Relaxed surfaces of LiTmS2 (R-3m)

Miller indices refer to the conventional cell with roughly a = 3.9 Å, c = 18.4 Å. A slab's termination, or an adsorbate's site, needn't be the most stable one. Unless it was free, the lattice is the bulk crystal's, which may come from another functional.

A (0001) slab (6 Li, 12 S and 6 Tm atoms), relaxed in r2SCAN:
24
Lattice="3.844 0 0 0 6.6579 0 0 0 33.7422" pbc="T T F"
Li 0 0.055 8.262
S 1.922 5.598 9.158
S 0 2.183 9.251
Tm 0 4.409 10.679
Tm 1.922 1.132 10.775
S 1.922 3.367 12.231
S 0 6.619 12.252
Li 0 2.219 13.827
Li 1.922 5.546 13.771
S 1.922 1.111 15.352
S 0 4.437 15.358
Tm 0 0 16.871
Tm 1.922 3.329 16.871
S 0 2.221 18.385
S 1.922 5.547 18.391
Li 0 4.439 19.915
Li 1.922 1.111 19.971
S 0 0.039 21.49
S 1.922 3.291 21.512
Tm 1.922 5.526 22.968
Tm 0 2.249 23.063
S 0 4.475 24.491
S 1.922 1.06 24.584
Li 0 6.603 25.48

A (10-14) slab (6 Li, 12 S and 6 Tm atoms), relaxed in r2SCAN:
24
Lattice="3.844 0 0 0 7.5823 0 0 0 28.8186" pbc="T T F"
S 0 3.672 7.591
S 0 7.348 7.654
Li 1.922 1.902 7.81
Tm 1.922 5.458 7.799
Li 0 3.671 10.237
Tm 0 7.498 10.327
S 1.922 1.784 10.368
S 1.922 5.597 10.381
S 0 7.549 13.029
Tm 1.922 1.85 13.064
S 0 3.725 13.076
Li 1.922 5.634 13.092
S 1.922 1.908 15.742
Li 0 7.581 15.726
Tm 0 3.784 15.754
S 1.922 5.667 15.79
S 0 0.036 18.437
S 0 3.85 18.451
Tm 1.922 5.717 18.491
Li 1.922 1.963 18.582
Tm 0 0.176 21.019
Li 0 3.732 21.009
S 1.922 1.962 21.228
S 1.922 5.868 21.164

A (10-17) slab (14 Li, 28 S and 14 Tm atoms), relaxed in r2SCAN:
56
Lattice="7.6879 0 0 -1.922 9.9059 0 0 0 29.7613" pbc="T T F"
Li 5.764 9.404 8.014
S -0.046 7.937 8.179
S 3.892 7.934 8.182
Tm 1.919 6.219 8.832
Tm 5.77 6.158 8.909
S 0.024 4.414 9.146
S 3.821 4.426 9.146
Li 5.693 2.824 9.858
Li 1.966 2.867 9.855
S -0.002 0.783 10.151
S 3.848 0.82 10.253
Tm 0.027 8.911 10.684
Tm 3.819 8.905 10.686
S 1.92 7.075 11.267
S 5.77 7.09 11.312
Li 0.011 5.171 11.703
Li 3.834 5.192 11.728
S 1.918 3.39 12.327
S 5.77 3.39 12.316
Tm 0 1.566 12.792
Tm 3.844 1.56 12.812
S -0.008 9.663 13.282
S 3.853 9.662 13.287
Li 5.775 7.834 13.849
Li 1.913 7.828 13.878
S 0.005 6.005 14.412
S 3.838 5.994 14.381
Tm 1.923 4.179 14.887
Tm 5.765 4.188 14.874
S -0.005 2.362 15.35
S 3.849 2.373 15.38
Li 1.913 0.533 15.913
Li 5.775 0.539 15.883
S 1.913 8.611 16.474
S 5.774 8.609 16.479
Tm 3.844 6.807 16.95
Tm 0 6.801 16.969
S 1.918 4.977 17.445
S 5.77 4.977 17.435
Li 3.854 3.175 18.033
Li -0.011 3.196 18.058
S 1.918 1.277 18.449
S 5.768 1.292 18.494
Tm 1.947 9.368 19.075
Tm 5.739 9.362 19.078
S 3.84 7.547 19.509
S 0.002 7.584 19.611
Li 1.995 5.543 19.903
Li 5.722 5.5 19.906
S 3.867 3.941 20.616
S -0.024 3.953 20.615
Tm 5.769 2.148 20.93
Tm 1.918 2.209 20.852
S 0.046 0.43 21.583
S 3.796 0.433 21.579
Li 0.001 8.869 21.748

A (20-25) slab (14 Li, 28 S and 14 Tm atoms), relaxed in r2SCAN:
56
Lattice="7.6879 0 0 -1.922 13.4887 0 0 0 25.9201" pbc="T T F"
S 1.876 2.027 7.959
S 5.813 2.027 7.959
Li 0 0.631 8.095
Tm 3.844 3.635 8.497
Tm 0.001 3.761 8.525
S 1.957 5.591 8.783
S 5.733 5.592 8.782
Li 3.853 7.458 9.339
Li -0.014 7.501 9.354
S 1.919 9.287 9.508
S 5.768 9.305 9.507
Tm 0.017 10.964 10.08
Tm 3.827 10.959 10.08
S 5.764 12.877 10.217
S 1.923 12.858 10.318
Li 2.036 1.333 10.413
Li 5.655 1.326 10.404
S 3.843 3.239 11.057
S 0.002 3.273 11.072
Tm 1.925 5.112 11.41
Tm 5.763 5.109 11.411
S -0.003 6.932 11.856
S 3.847 6.934 11.86
Li 1.919 8.734 12.143
Li 5.769 8.756 12.112
S -0.013 10.661 12.643
S 3.857 10.66 12.643
Tm 1.923 12.491 12.967
Tm 5.765 12.535 12.953
S 1.935 0.876 13.277
S 5.753 0.877 13.277
Li 0.003 2.803 13.777
Li 3.841 2.781 13.808
S 1.925 4.604 14.065
S 5.763 4.603 14.06
Tm -0.003 6.425 14.51
Tm 3.847 6.428 14.509
S 1.92 8.264 14.848
S 5.767 8.298 14.863
Li -0.115 10.204 15.507
Li 3.955 10.211 15.516
S 5.765 12.168 15.602
S 1.924 12.149 15.703
Tm 1.905 0.573 15.84
Tm 5.783 0.578 15.84
S 3.842 2.232 16.413
S 0.003 2.25 16.412
Li 1.936 4.036 16.566
Li 5.757 4.079 16.581
S -0.035 5.946 17.137
S 3.877 5.945 17.138
Tm 1.921 7.776 17.395
Tm 5.766 7.902 17.423
Li 1.922 10.906 17.825
S 0.046 9.51 17.961
S 3.797 9.51 17.962

A (10-11) slab (10 Li, 20 S and 10 Tm atoms), relaxed in r2SCAN:
40
Lattice="6.5357 0 0 2.2608 7.348 0 0 0 31.6801" pbc="T T F"
Li 2.666 7.252 8.219
S 2.305 1.25 8.419
S 3.402 5.041 8.455
Tm 4.184 2.758 9.369
Tm 5.428 6.35 9.419
S 5.421 0.384 10.041
S 6.501 3.993 10.087
Li 1.107 1.738 10.712
Li 2.206 5.283 10.743
S 3.312 2.992 11.783
S 4.48 6.676 11.794
Tm 4.429 0.653 12.572
Tm 5.549 4.321 12.565
S 6.581 1.996 13.391
S 7.713 5.671 13.384
Li 2.254 3.329 14.218
Li 3.389 7 14.219
S 3.353 0.98 15.009
S 4.478 4.654 15.019
Tm 5.529 2.321 15.84
Tm 6.659 5.995 15.84
S 1.169 3.662 16.672
S 2.304 7.335 16.661
Li 2.268 1.312 17.462
Li 3.393 4.989 17.461
S 4.477 2.645 18.289
S 5.605 6.318 18.296
Tm 5.509 0.321 19.115
Tm 6.629 3.989 19.109
S 1.209 1.649 19.897
S 2.303 5.314 19.886
Li 4.576 6.706 20.937
Li 3.415 2.903 20.968
S 4.556 0.648 21.593
S 5.637 4.257 21.639
Tm 6.873 1.883 22.311
Tm 7.89 5.639 22.261
S 3.38 6.949 23.225
S 2.217 3.391 23.261
Li 4.116 4.737 23.461

A (2 1 -3 10) slab (10 Li, 20 S and 10 Tm atoms), relaxed in r2SCAN:
40
Lattice="7.5823 0 0 -1.9487 9.9817 0 0 0 25.6709" pbc="T T F"
S 3.852 1.085 7.59
Tm 2.089 2.767 8.261
Li 5.474 2.831 8.409
S 0.053 4.407 8.488
S 3.764 4.607 8.754
Tm 1.728 6.277 9.372
Li 5.739 6.35 9.38
S -0.025 8.146 9.677
S 3.725 8.069 9.724
Tm 3.836 0.01 9.958
Li -1.837 9.678 10.474
S 1.926 1.86 10.65
S 5.704 1.871 10.754
Li -0.001 3.643 11.066
Tm 3.801 3.698 11.329
S 1.881 5.541 11.833
S 5.667 5.556 11.81
Li 0.001 7.548 12.187
Tm 3.767 7.427 12.342
S 1.91 9.304 12.742
S 5.673 9.2 12.928
Tm 5.764 1.095 13.329
Li 1.948 0.974 13.484
S 0.068 2.981 13.838
S 3.864 2.966 13.861
Tm 5.73 4.824 14.342
Li 1.95 4.879 14.604
S 3.827 6.651 14.917
S 0.022 6.663 15.021
Li 1.837 8.826 15.196
Tm 5.695 8.513 15.713
S 5.807 0.453 15.947
S 1.974 0.376 15.994
Tm 0.221 2.245 16.299
Li 3.792 2.172 16.291
S 5.768 3.915 16.917
S 1.895 4.116 17.183
Li 4.057 5.691 17.262
Tm -0.14 5.756 17.41
S 5.679 7.437 18.081

A (01-12) slab (5 Li, 10 S and 5 Tm atoms), relaxed in r2SCAN:
20
Lattice="3.844 0 0 0 6.5357 0 0 0 30.9421" pbc="T T F"
S 0 5.829 7.816
Tm 1.922 0.389 9.053
Li 0 4.189 9.597
S 0 1.831 10.524
S 1.922 5.128 10.943
Li 1.922 2.986 12.274
Tm 0 6.393 12.346
S 1.922 0.926 13.869
S 0 4.21 13.939
Li 0 2.014 15.471
Tm 1.922 5.282 15.471
S 0 6.353 17.003
S 1.922 3.102 17.073
Tm 0 4.171 18.596
Li 1.922 1.042 18.668
S 1.922 5.436 19.999
S 0 2.197 20.418
Li 0 6.375 21.345
Tm 1.922 3.639 21.889
S 0 4.735 23.126
